Relaxed structures from a DFT study of an adlayer of CH3 on N-terminated ε-TaN(10-11)

They can include metastable forms and reference structures, such as a clean host or a free molecule. Learned potentials proposed many of the starting structures, and made any amorphous part.

A slab (C12H36N48Ta48), relaxed in rev-vdW-DF2 with the first 56 atoms held:
144
Lattice="10.7408 0 0 0 10.4199 0 0 0 25" pbc="T T F"
N 3.712 1.023 6
N 9.083 3.628 6
N 3.712 6.233 6
N 9.083 8.838 6
Ta 5.541 0 6.553
Ta 0.17 2.605 6.553
Ta 5.541 5.21 6.553
Ta 0.17 7.815 6.553
Ta 2.224 0 6.961
N 7.594 0.559 6.961
Ta 7.594 2.605 6.961
N 2.224 3.164 6.961
Ta 2.224 5.21 6.961
N 7.594 5.769 6.961
Ta 7.594 7.815 6.961
N 2.224 8.374 6.961
Ta 9.648 0 7.369
Ta 4.277 2.605 7.369
Ta 9.648 5.21 7.369
Ta 4.277 7.815 7.369
N 0.735 1.023 7.922
N 6.106 3.628 7.922
N 0.735 6.233 7.922
N 6.106 8.838 7.922
N 5.292 1.023 8.447
N 10.662 3.628 8.447
N 5.292 6.233 8.447
N 10.662 8.838 8.447
Ta 7.12 0 9
Ta 1.75 2.605 9
Ta 7.12 5.21 9
Ta 1.75 7.815 9
Ta 3.803 0 9.408
N 9.174 0.559 9.408
Ta 9.174 2.605 9.408
N 3.803 3.164 9.408
Ta 3.803 5.21 9.408
N 9.174 5.769 9.408
Ta 9.174 7.815 9.408
N 3.803 8.374 9.408
Ta 0.486 0 9.816
Ta 5.857 2.605 9.816
Ta 0.486 5.21 9.816
Ta 5.857 7.815 9.816
N 2.315 1.023 10.369
N 7.685 3.628 10.369
N 2.315 6.233 10.369
N 7.685 8.838 10.369
N 6.872 1.023 10.894
N 1.501 3.628 10.894
N 6.872 6.233 10.894
N 1.501 8.838 10.894
Ta 8.7 0 11.447
Ta 3.33 2.605 11.447
Ta 8.7 5.21 11.447
Ta 3.33 7.815 11.447
Ta 0.015 2.589 11.845
N 5.376 8.37 11.847
N 0.001 0.544 11.855
N 5.373 3.144 11.863
Ta 5.395 5.195 11.855
N 10.738 5.764 11.855
Ta 0.018 7.81 11.868
Ta 5.388 10.409 11.855
Ta 2.059 5.21 12.243
Ta 7.435 2.606 12.272
Ta 7.447 7.821 12.26
Ta 2.059 10.414 12.277
N 3.895 1.016 12.826
N 9.27 3.628 12.807
N 3.908 6.237 12.782
N 9.282 8.834 12.822
N 3.054 3.625 13.332
N 8.416 1.017 13.386
N 8.407 6.23 13.379
N 3.037 8.806 13.411
Ta 4.889 2.621 13.916
Ta 10.276 5.208 13.905
Ta 4.936 7.817 13.911
Ta 10.297 10.393 13.919
Ta 1.544 2.549 14.16
Ta 6.884 5.175 14.185
N 1.573 5.664 14.24
N 6.964 8.376 14.232
Ta 6.889 10.37 14.179
N 1.558 0.556 14.266
N 6.921 3.174 14.264
Ta 1.609 7.694 14.343
Ta 3.583 5.288 14.609
Ta 3.557 0.064 14.726
Ta 8.934 2.689 14.721
Ta 8.96 7.885 14.744
N 5.407 0.98 15.192
N 0.077 3.556 15.174
N 5.427 6.176 15.264
N 0.098 8.759 15.338
H 9.551 10.394 15.852
C 9.784 1.059 15.994
C 4.636 8.791 15.95
H 4.099 2.586 16.101
C 4.361 3.656 16.066
H 9.985 5.128 16.066
C 9.597 6.155 16.055
H 1.811 2.987 16.3
H 7.133 0.566 16.384
C 0.828 3.549 16.418
C 2.278 6.834 16.419
H 4.197 7.91 16.404
H 5.645 8.912 16.353
C 6.095 1.016 16.473
H 0.023 1.165 16.468
H 8.6 6.008 16.499
H 4.056 9.57 16.503
H 5.316 3.801 16.579
H 3.009 5.974 16.553
C 5.79 6.26 16.696
H 9.052 1.22 16.798
H 6.262 2.034 16.831
C 8.355 3.417 16.812
H 3.59 4.05 16.759
H 7.628 4.242 16.848
H 1.129 4.548 16.759
H 1.357 6.38 16.811
H 10.194 6.693 16.799
C 0.45 9.003 16.753
H 1.483 9.35 16.825
C 2.937 0.692 16.916
H 6.517 7.053 16.883
C 8.285 8.557 16.857
H 7.203 8.716 16.949
H 1.92 1.103 16.957
H 6.23 5.32 17.061
H 0.32 3.012 17.232
H 2.634 7.552 17.169
H 8.717 9.498 17.223
H 5.605 0.42 17.256
H 4.919 6.442 17.349
H 10.571 9.751 17.256
H 3.607 1.447 17.36
H 7.903 2.622 17.426
H 9.216 3.766 17.404
H 0.356 8.088 17.355
H 8.544 7.817 17.635
H 2.926 10.303 17.673

A slab (C13H39N48Ta48), relaxed in rev-vdW-DF2 with the first 56 atoms held:
148
Lattice="10.7408 0 0 0 10.4199 0 0 0 25" pbc="T T F"
N 3.712 1.023 6
N 9.083 3.628 6
N 3.712 6.233 6
N 9.083 8.838 6
Ta 5.541 0 6.553
Ta 0.17 2.605 6.553
Ta 5.541 5.21 6.553
Ta 0.17 7.815 6.553
Ta 2.224 0 6.961
N 7.594 0.559 6.961
Ta 7.594 2.605 6.961
N 2.224 3.164 6.961
Ta 2.224 5.21 6.961
N 7.594 5.769 6.961
Ta 7.594 7.815 6.961
N 2.224 8.374 6.961
Ta 9.648 0 7.369
Ta 4.277 2.605 7.369
Ta 9.648 5.21 7.369
Ta 4.277 7.815 7.369
N 0.735 1.023 7.922
N 6.106 3.628 7.922
N 0.735 6.233 7.922
N 6.106 8.838 7.922
N 5.292 1.023 8.447
N 10.662 3.628 8.447
N 5.292 6.233 8.447
N 10.662 8.838 8.447
Ta 7.12 0 9
Ta 1.75 2.605 9
Ta 7.12 5.21 9
Ta 1.75 7.815 9
Ta 3.803 0 9.408
N 9.174 0.559 9.408
Ta 9.174 2.605 9.408
N 3.803 3.164 9.408
Ta 3.803 5.21 9.408
N 9.174 5.769 9.408
Ta 9.174 7.815 9.408
N 3.803 8.374 9.408
Ta 0.486 0 9.816
Ta 5.857 2.605 9.816
Ta 0.486 5.21 9.816
Ta 5.857 7.815 9.816
N 2.315 1.023 10.369
N 7.685 3.628 10.369
N 2.315 6.233 10.369
N 7.685 8.838 10.369
N 6.872 1.023 10.894
N 1.501 3.628 10.894
N 6.872 6.233 10.894
N 1.501 8.838 10.894
Ta 8.7 0 11.447
Ta 3.33 2.605 11.447
Ta 8.7 5.21 11.447
Ta 3.33 7.815 11.447
N 5.381 3.145 11.842
Ta 0.024 7.796 11.841
N 5.374 8.366 11.838
N 0.004 0.571 11.861
Ta 0.008 2.615 11.861
Ta 5.378 5.19 11.856
N 0.007 5.755 11.858
Ta 5.388 10.409 11.861
Ta 7.466 2.596 12.235
Ta 7.439 7.812 12.249
Ta 2.065 0.024 12.281
Ta 2.07 5.203 12.283
N 3.897 1.015 12.821
N 9.268 3.638 12.818
N 3.882 6.216 12.84
N 9.283 8.834 12.802
N 8.43 1.006 13.372
N 3.085 3.601 13.371
N 8.384 6.21 13.387
N 3.045 8.846 13.363
Ta 10.303 0.006 13.918
Ta 4.972 2.58 13.889
Ta 10.27 5.215 13.932
Ta 4.906 7.819 13.878
N 6.981 3.114 14.166
Ta 6.843 5.124 14.184
Ta 1.55 7.739 14.166
N 6.937 8.376 14.217
Ta 6.896 10.369 14.174
N 1.58 0.624 14.278
Ta 1.54 2.643 14.301
N 1.562 5.755 14.271
Ta 3.562 0.032 14.739
Ta 8.942 2.645 14.735
Ta 8.926 7.915 14.683
Ta 3.57 5.206 14.791
N 5.4 6.244 15.174
N 0.076 8.729 15.179
N 5.424 0.902 15.275
N 10.704 3.647 15.377
C 5.104 3.799 15.894
C 9.77 6.211 15.934
C 4.611 8.722 15.896
H 10.3 0.011 16.008
C 9.761 0.972 16.061
H 6.136 4.089 16.124
C 2.536 3.116 16.236
H 9.126 5.388 16.247
H 5.048 2.776 16.25
H 7.166 5.828 16.315
H 4.131 7.846 16.324
H 1.822 8.25 16.325
H 5.63 8.803 16.274
H 1.728 2.363 16.4
H 3.422 2.532 16.404
H 10.738 6.145 16.432
C 6.156 6.335 16.41
H 9.302 7.059 16.492
C 0.757 8.63 16.462
H 4.068 9.505 16.47
H 4.492 4.345 16.632
H 8.892 0.696 16.665
C 5.94 0.854 16.66
H 7.041 0.88 16.68
H 10.419 1.567 16.703
H 6.411 7.357 16.677
C 8.142 3.126 16.846
C 0.091 3.906 16.827
C 8.353 8.654 16.835
C 3.033 5.932 16.948
H 7.527 9.375 16.851
C 2.87 0.328 17.006
H 7.122 2.778 16.978
H 0.887 4.621 17.031
H 0.897 9.593 16.957
H 1.868 0.768 17.079
H 2.396 3.771 17.088
H 8.091 4.193 17.118
H 1.951 6.094 17.052
H 0.291 7.927 17.164
H 5.621 10.38 17.204
H 5.627 1.706 17.286
H 9.935 4.299 17.289
H 5.684 5.834 17.269
H 3.496 6.864 17.304
H 9.197 9.15 17.335
H 0.326 2.992 17.394
H 8.04 7.862 17.541
H 3.546 1.002 17.554
H 8.729 2.647 17.645
H 2.83 9.836 17.631
H 3.294 5.214 17.75

A slab (C13H39N48Ta48), relaxed in rev-vdW-DF2 with the first 56 atoms held:
148
Lattice="10.7408 0 0 0 10.4199 0 0 0 25" pbc="T T F"
N 3.712 1.023 6
N 9.083 3.628 6
N 3.712 6.233 6
N 9.083 8.838 6
Ta 5.541 0 6.553
Ta 0.17 2.605 6.553
Ta 5.541 5.21 6.553
Ta 0.17 7.815 6.553
Ta 2.224 0 6.961
N 7.594 0.559 6.961
Ta 7.594 2.605 6.961
N 2.224 3.164 6.961
Ta 2.224 5.21 6.961
N 7.594 5.769 6.961
Ta 7.594 7.815 6.961
N 2.224 8.374 6.961
Ta 9.648 0 7.369
Ta 4.277 2.605 7.369
Ta 9.648 5.21 7.369
Ta 4.277 7.815 7.369
N 0.735 1.023 7.922
N 6.106 3.628 7.922
N 0.735 6.233 7.922
N 6.106 8.838 7.922
N 5.292 1.023 8.447
N 10.662 3.628 8.447
N 5.292 6.233 8.447
N 10.662 8.838 8.447
Ta 7.12 0 9
Ta 1.75 2.605 9
Ta 7.12 5.21 9
Ta 1.75 7.815 9
Ta 3.803 0 9.408
N 9.174 0.559 9.408
Ta 9.174 2.605 9.408
N 3.803 3.164 9.408
Ta 3.803 5.21 9.408
N 9.174 5.769 9.408
Ta 9.174 7.815 9.408
N 3.803 8.374 9.408
Ta 0.486 0 9.816
Ta 5.857 2.605 9.816
Ta 0.486 5.21 9.816
Ta 5.857 7.815 9.816
N 2.315 1.023 10.369
N 7.685 3.628 10.369
N 2.315 6.233 10.369
N 7.685 8.838 10.369
N 6.872 1.023 10.894
N 1.501 3.628 10.894
N 6.872 6.233 10.894
N 1.501 8.838 10.894
Ta 8.7 0 11.447
Ta 3.33 2.605 11.447
Ta 8.7 5.21 11.447
Ta 3.33 7.815 11.447
N 5.381 3.149 11.839
Ta 0.016 7.801 11.85
N 5.37 8.356 11.844
Ta 5.391 10.402 11.848
N 0.013 0.576 11.851
Ta 0.012 2.613 11.86
Ta 5.38 5.192 11.854
N -0.001 5.753 11.861
Ta 7.464 2.597 12.232
Ta 2.075 0.021 12.275
Ta 2.064 5.202 12.28
Ta 7.437 7.818 12.264
N 3.914 1.012 12.82
N 9.268 3.637 12.819
N 3.88 6.209 12.835
N 9.276 8.845 12.813
N 8.441 1.019 13.357
N 3.075 3.595 13.365
N 8.399 6.22 13.396
N 3.035 8.834 13.378
Ta 10.303 0.027 13.915
Ta 4.974 2.584 13.884
Ta 10.278 5.202 13.937
Ta 4.898 7.8 13.873
N 6.979 3.126 14.16
Ta 6.87 5.127 14.178
Ta 1.515 7.751 14.152
Ta 6.923 10.355 14.16
N 1.6 0.617 14.273
Ta 1.543 2.628 14.303
N 1.56 5.76 14.263
N 6.918 8.361 14.254
Ta 3.582 0.039 14.739
Ta 8.934 2.656 14.724
Ta 8.931 7.908 14.721
Ta 3.557 5.178 14.786
N 5.445 0.893 15.203
N 5.399 6.193 15.158
N 0.077 8.808 15.17
N 10.694 3.616 15.377
H 4.189 7.593 15.813
C 5.08 3.739 15.919
H 10.707 5.694 15.921
C 4.26 8.691 15.917
C 9.941 0.902 16.006
C 9.81 6.334 16.029
H 6.099 4.075 16.124
C 2.494 3.182 16.227
H 7.248 0.611 16.326
H 3.247 8.816 16.325
H 9.469 0.005 16.414
H 0.204 1.008 16.44
H 1.704 2.406 16.395
H 3.382 2.614 16.405
H 5.016 2.753 16.384
H 7.147 5.964 16.358
C 6.097 6.361 16.427
C 6.132 0.731 16.474
H 9.355 1.683 16.541
H 9.044 5.732 16.521
H 1.479 7.962 16.55
C 0.764 8.824 16.459
H 4.462 4.353 16.6
H 1.336 9.742 16.608
H 6.232 7.408 16.689
H 4.942 8.884 16.748
C 8.078 3.17 16.845
C 0.02 3.851 16.844
H 10.202 6.995 16.807
H 7.054 2.835 16.948
C 3.025 5.941 16.939
C 8.298 8.465 16.864
C 3.174 0.501 17.038
H 8.029 4.256 17.018
H 1.933 6.028 17.044
H 7.351 9.008 16.963
H 5.789 10.283 17.043
H 6.065 1.593 17.148
H 2.334 3.832 17.077
H 0.816 4.548 17.109
H 9.853 4.277 17.244
H 3.436 6.911 17.247
H 2.187 0.914 17.297
H 5.637 5.818 17.266
H 0.09 8.689 17.321
H 3.893 1.231 17.443
H 0.198 2.914 17.393
H 9.039 9.067 17.416
H 8.185 7.56 17.486
H 8.6 2.764 17.729
H 3.292 10.043 17.695
H 3.338 5.257 17.751

A slab (C13H39N48Ta48), relaxed in rev-vdW-DF2 with the first 56 atoms held:
148
Lattice="10.7408 0 0 0 10.4199 0 0 0 25" pbc="T T F"
N 3.712 1.023 6
N 9.083 3.628 6
N 3.712 6.233 6
N 9.083 8.838 6
Ta 5.541 0 6.553
Ta 0.17 2.605 6.553
Ta 5.541 5.21 6.553
Ta 0.17 7.815 6.553
Ta 2.224 0 6.961
N 7.594 0.559 6.961
Ta 7.594 2.605 6.961
N 2.224 3.164 6.961
Ta 2.224 5.21 6.961
N 7.594 5.769 6.961
Ta 7.594 7.815 6.961
N 2.224 8.374 6.961
Ta 9.648 0 7.369
Ta 4.277 2.605 7.369
Ta 9.648 5.21 7.369
Ta 4.277 7.815 7.369
N 0.735 1.023 7.922
N 6.106 3.628 7.922
N 0.735 6.233 7.922
N 6.106 8.838 7.922
N 5.292 1.023 8.447
N 10.662 3.628 8.447
N 5.292 6.233 8.447
N 10.662 8.838 8.447
Ta 7.12 0 9
Ta 1.75 2.605 9
Ta 7.12 5.21 9
Ta 1.75 7.815 9
Ta 3.803 0 9.408
N 9.174 0.559 9.408
Ta 9.174 2.605 9.408
N 3.803 3.164 9.408
Ta 3.803 5.21 9.408
N 9.174 5.769 9.408
Ta 9.174 7.815 9.408
N 3.803 8.374 9.408
Ta 0.486 0 9.816
Ta 5.857 2.605 9.816
Ta 0.486 5.21 9.816
Ta 5.857 7.815 9.816
N 2.315 1.023 10.369
N 7.685 3.628 10.369
N 2.315 6.233 10.369
N 7.685 8.838 10.369
N 6.872 1.023 10.894
N 1.501 3.628 10.894
N 6.872 6.233 10.894
N 1.501 8.838 10.894
Ta 8.7 0 11.447
Ta 3.33 2.605 11.447
Ta 8.7 5.21 11.447
Ta 3.33 7.815 11.447
N 5.38 3.145 11.841
Ta 0.024 7.796 11.842
N 5.374 8.366 11.838
N 0.003 0.571 11.861
Ta 0.008 2.615 11.861
Ta 5.378 5.19 11.856
N 0.007 5.755 11.858
Ta 5.388 10.409 11.862
Ta 7.466 2.596 12.235
Ta 7.439 7.812 12.249
Ta 2.065 0.024 12.281
Ta 2.07 5.203 12.283
N 3.897 1.015 12.821
N 9.268 3.638 12.818
N 3.882 6.216 12.84
N 9.283 8.834 12.802
N 8.429 1.005 13.372
N 3.086 3.602 13.371
N 8.383 6.209 13.388
N 3.045 8.846 13.362
Ta 10.303 0.006 13.918
Ta 4.971 2.579 13.889
Ta 10.27 5.215 13.932
Ta 4.906 7.819 13.878
N 6.98 3.113 14.166
Ta 6.841 5.123 14.184
Ta 1.55 7.74 14.166
N 6.937 8.376 14.217
Ta 6.896 10.369 14.174
N 1.58 0.624 14.277
Ta 1.541 2.643 14.302
N 1.562 5.755 14.27
Ta 3.561 0.032 14.74
Ta 8.941 2.644 14.734
Ta 8.926 7.915 14.683
Ta 3.57 5.207 14.791
N 5.4 6.245 15.173
N 0.075 8.729 15.18
N 5.424 0.901 15.277
N 10.705 3.646 15.377
C 5.107 3.802 15.893
C 9.768 6.21 15.934
C 4.61 8.722 15.896
H 10.303 0.013 16.008
C 9.76 0.971 16.06
H 6.139 4.09 16.123
H 5.054 2.775 16.239
C 2.538 3.119 16.237
H 9.126 5.384 16.242
H 7.167 5.826 16.312
H 4.134 7.842 16.321
H 1.821 8.248 16.327
H 5.629 8.806 16.276
H 1.731 2.365 16.403
H 3.425 2.536 16.409
H 10.734 6.145 16.435
C 6.158 6.337 16.408
H 9.296 7.055 16.493
C 0.756 8.628 16.463
H 4.063 9.501 16.471
H 4.496 4.341 16.636
H 8.889 0.693 16.661
C 5.935 0.855 16.665
H 7.035 0.88 16.69
H 10.413 1.568 16.703
H 6.415 7.358 16.671
C 8.141 3.125 16.845
C 0.09 3.905 16.827
C 8.353 8.656 16.834
H 7.528 9.378 16.848
C 3.033 5.933 16.949
C 2.867 0.328 17.005
H 7.12 2.777 16.976
H 0.885 4.621 17.033
H 0.894 9.591 16.96
H 1.864 0.768 17.076
H 2.396 3.776 17.087
H 8.088 4.192 17.12
H 1.949 6.084 17.054
H 0.289 7.924 17.164
H 5.612 10.381 17.208
H 5.617 1.708 17.287
H 9.933 4.296 17.288
H 5.686 5.838 17.268
H 3.485 6.871 17.302
H 9.197 9.152 17.336
H 0.325 2.991 17.393
H 8.037 7.866 17.542
H 3.541 1.004 17.552
H 8.726 2.645 17.645
H 2.827 9.838 17.631
H 3.303 5.219 17.751

A slab (C13H39N48Ta48), relaxed in rev-vdW-DF2 with the first 56 atoms held:
148
Lattice="10.7408 0 0 0 10.4199 0 0 0 25" pbc="T T F"
N 3.712 1.023 6
N 9.083 3.628 6
N 3.712 6.233 6
N 9.083 8.838 6
Ta 5.541 0 6.553
Ta 0.17 2.605 6.553
Ta 5.541 5.21 6.553
Ta 0.17 7.815 6.553
Ta 2.224 0 6.961
N 7.594 0.559 6.961
Ta 7.594 2.605 6.961
N 2.224 3.164 6.961
Ta 2.224 5.21 6.961
N 7.594 5.769 6.961
Ta 7.594 7.815 6.961
N 2.224 8.374 6.961
Ta 9.648 0 7.369
Ta 4.277 2.605 7.369
Ta 9.648 5.21 7.369
Ta 4.277 7.815 7.369
N 0.735 1.023 7.922
N 6.106 3.628 7.922
N 0.735 6.233 7.922
N 6.106 8.838 7.922
N 5.292 1.023 8.447
N 10.662 3.628 8.447
N 5.292 6.233 8.447
N 10.662 8.838 8.447
Ta 7.12 0 9
Ta 1.75 2.605 9
Ta 7.12 5.21 9
Ta 1.75 7.815 9
Ta 3.803 0 9.408
N 9.174 0.559 9.408
Ta 9.174 2.605 9.408
N 3.803 3.164 9.408
Ta 3.803 5.21 9.408
N 9.174 5.769 9.408
Ta 9.174 7.815 9.408
N 3.803 8.374 9.408
Ta 0.486 0 9.816
Ta 5.857 2.605 9.816
Ta 0.486 5.21 9.816
Ta 5.857 7.815 9.816
N 2.315 1.023 10.369
N 7.685 3.628 10.369
N 2.315 6.233 10.369
N 7.685 8.838 10.369
N 6.872 1.023 10.894
N 1.501 3.628 10.894
N 6.872 6.233 10.894
N 1.501 8.838 10.894
Ta 8.7 0 11.447
Ta 3.33 2.605 11.447
Ta 8.7 5.21 11.447
Ta 3.33 7.815 11.447
N 5.381 3.144 11.843
Ta 0.021 7.799 11.842
N 5.373 8.365 11.841
N 0.006 0.571 11.858
Ta 0.009 2.613 11.855
Ta 5.377 5.192 11.866
N 0.005 5.753 11.859
Ta 5.388 10.408 11.859
Ta 7.465 2.591 12.233
Ta 7.438 7.817 12.25
Ta 2.068 0.021 12.278
Ta 2.066 5.205 12.287
N 3.898 1.014 12.821
N 9.268 3.635 12.808
N 3.877 6.217 12.845
N 9.285 8.844 12.803
N 8.434 1.005 13.367
N 3.083 3.605 13.374
N 8.376 6.211 13.387
N 3.049 8.843 13.366
Ta 10.309 0.004 13.915
Ta 4.964 2.582 13.893
Ta 10.258 5.206 13.92
Ta 4.913 7.811 13.89
N 6.98 3.109 14.165
Ta 6.838 5.121 14.175
Ta 1.544 7.739 14.162
N 6.933 8.386 14.22
Ta 6.895 10.375 14.175
N 1.583 0.62 14.27
Ta 1.548 2.638 14.305
N 1.55 5.758 14.277
Ta 3.559 0.028 14.738
Ta 8.951 2.637 14.721
Ta 8.915 7.915 14.697
Ta 3.567 5.215 14.791
N 5.433 6.24 15.208
N 0.07 8.715 15.175
N 5.41 0.91 15.256
N 10.715 3.648 15.355
H 9.234 5.12 15.763
C 5.072 3.776 15.911
C 9.472 6.197 15.925
C 4.617 8.722 15.9
H 10.399 0.06 16.004
C 9.809 0.991 16.059
H 6.109 4.048 16.127
H 4.975 2.775 16.319
C 2.498 3.107 16.257
H 8.453 6.476 16.268
H 4.103 7.867 16.331
H 1.819 8.242 16.312
H 5.636 8.764 16.285
H 1.687 2.357 16.421
H 3.382 2.529 16.455
C 0.743 8.583 16.457
H 4.102 9.527 16.467
C 5.99 0.829 16.606
H 7.096 0.768 16.564
H 4.479 4.379 16.625
C 6.027 6.391 16.55
H 6.601 7.315 16.623
H 8.957 0.687 16.673
H 10.447 1.618 16.689
C 8.157 3.126 16.825
C 0.078 3.974 16.795
H 6.726 5.571 16.805
H 10.105 6.312 16.806
C 2.963 5.954 16.919
C 8.43 8.648 16.863
C 2.865 0.306 16.997
H 7.146 2.753 16.952
H 0.834 4.739 16.964
H 1.871 6.046 16.977
H 7.527 9.258 16.997
H 0.859 9.527 16.999
H 1.867 0.752 17.079
H 2.345 3.792 17.081
H 8.082 4.195 17.081
H 0.283 7.84 17.119
H 5.786 1.71 17.233
H 9.898 4.34 17.227
H 5.641 10.384 17.177
H 3.334 6.93 17.262
H 9.254 9.25 17.265
H 0.345 3.097 17.403
H 5.276 6.378 17.354
H 3.55 0.968 17.551
H 8.752 2.668 17.63
H 8.319 7.824 17.592
H 2.821 9.807 17.608
H 3.25 5.274 17.744

A slab (C14H42N48Ta48), relaxed in rev-vdW-DF2 with the first 56 atoms held:
152
Lattice="10.7408 0 0 0 10.4199 0 0 0 25" pbc="T T F"
N 3.712 1.023 6
N 9.083 3.628 6
N 3.712 6.233 6
N 9.083 8.838 6
Ta 5.541 0 6.553
Ta 0.17 2.605 6.553
Ta 5.541 5.21 6.553
Ta 0.17 7.815 6.553
Ta 2.224 0 6.961
N 7.594 0.559 6.961
Ta 7.594 2.605 6.961
N 2.224 3.164 6.961
Ta 2.224 5.21 6.961
N 7.594 5.769 6.961
Ta 7.594 7.815 6.961
N 2.224 8.374 6.961
Ta 9.648 0 7.369
Ta 4.277 2.605 7.369
Ta 9.648 5.21 7.369
Ta 4.277 7.815 7.369
N 0.735 1.023 7.922
N 6.106 3.628 7.922
N 0.735 6.233 7.922
N 6.106 8.838 7.922
N 5.292 1.023 8.447
N 10.662 3.628 8.447
N 5.292 6.233 8.447
N 10.662 8.838 8.447
Ta 7.12 0 9
Ta 1.75 2.605 9
Ta 7.12 5.21 9
Ta 1.75 7.815 9
Ta 3.803 0 9.408
N 9.174 0.559 9.408
Ta 9.174 2.605 9.408
N 3.803 3.164 9.408
Ta 3.803 5.21 9.408
N 9.174 5.769 9.408
Ta 9.174 7.815 9.408
N 3.803 8.374 9.408
Ta 0.486 0 9.816
Ta 5.857 2.605 9.816
Ta 0.486 5.21 9.816
Ta 5.857 7.815 9.816
N 2.315 1.023 10.369
N 7.685 3.628 10.369
N 2.315 6.233 10.369
N 7.685 8.838 10.369
N 6.872 1.023 10.894
N 1.501 3.628 10.894
N 6.872 6.233 10.894
N 1.501 8.838 10.894
Ta 8.7 0 11.447
Ta 3.33 2.605 11.447
Ta 8.7 5.21 11.447
Ta 3.33 7.815 11.447
N 0.015 0.579 11.84
Ta 0.001 2.624 11.843
N 5.375 3.143 11.838
N 5.371 8.346 11.847
Ta 5.386 10.39 11.842
Ta 5.378 5.192 11.857
N 0.023 5.772 11.862
Ta 0.017 7.815 11.87
Ta 7.458 2.603 12.221
Ta 2.069 0.005 12.287
Ta 2.081 5.21 12.297
Ta 7.443 7.82 12.261
N 3.907 0.987 12.826
N 9.264 3.665 12.796
N 3.89 6.195 12.845
N 9.28 8.876 12.819
N 8.423 1.04 13.347
N 3.089 3.564 13.381
N 8.421 6.242 13.367
N 2.988 8.771 13.452
Ta 10.291 0.078 13.881
Ta 4.991 2.536 13.862
Ta 10.284 5.231 13.925
Ta 4.907 7.764 13.879
Ta 6.892 5.145 14.133
Ta 6.924 10.325 14.127
N 6.955 3.15 14.156
N 1.602 0.651 14.267
Ta 1.496 2.652 14.272
N 1.603 5.707 14.294
N 6.941 8.341 14.258
Ta 1.488 7.715 14.421
Ta 8.91 2.72 14.698
Ta 8.97 7.986 14.74
Ta 3.58 10.4 14.746
Ta 3.643 5.092 14.833
N 5.463 0.805 15.186
N 5.468 6.169 15.173
N 10.688 3.659 15.349
N 0.049 8.989 15.277
H 9.195 5.13 15.724
H 4.025 7.528 15.796
H 5.358 2.54 15.889
C 9.435 6.203 15.914
C 4.283 8.613 15.884
H 9.361 10.395 15.88
C 9.416 1.067 15.987
C 5.005 3.583 15.963
H 8.354 1.253 16.246
H 3.269 2.297 16.175
C 2.414 2.948 16.199
H 8.398 6.485 16.2
H 5.908 4.108 16.26
H 6.827 7.255 16.326
H 3.282 8.889 16.278
H 7.035 10.274 16.294
H 0.684 0.284 16.38
H 1.565 2.231 16.363
C 6.144 0.536 16.454
C 6.105 6.456 16.465
C 0.55 9.635 16.518
C 1.393 7.193 16.638
H 1.418 6.116 16.713
H 4.975 8.738 16.718
C 8.114 3.341 16.816
C 0.088 3.927 16.794
H 10.016 6.297 16.824
H 1.549 9.285 16.758
H 9.973 1.329 16.889
H 4.408 3.489 16.864
H 6.601 5.58 16.917
H 6.537 1.426 16.959
H 7.101 2.96 16.963
H 0.948 4.566 16.987
C 8.451 8.617 16.974
C 3.269 0.446 17.097
H 2.428 3.53 17.11
H 8.041 4.406 17.083
H 0.468 7.537 17.101
H 9.971 4.419 17.235
C 3.551 5.539 17.151
H 5.401 6.799 17.228
H 5.532 10.403 17.169
H 2.188 7.583 17.281
H 7.4 8.525 17.286
H 8.729 9.628 17.295
H 2.28 0.808 17.4
H 3.972 1.216 17.45
H 0.218 2.994 17.363
H 3.601 6.601 17.41
H 10.659 9.456 17.395
H 8.72 2.882 17.61
H 4.404 5.081 17.669
H 2.662 5.185 17.686
H 9.01 7.949 17.651
H 3.465 9.994 17.747
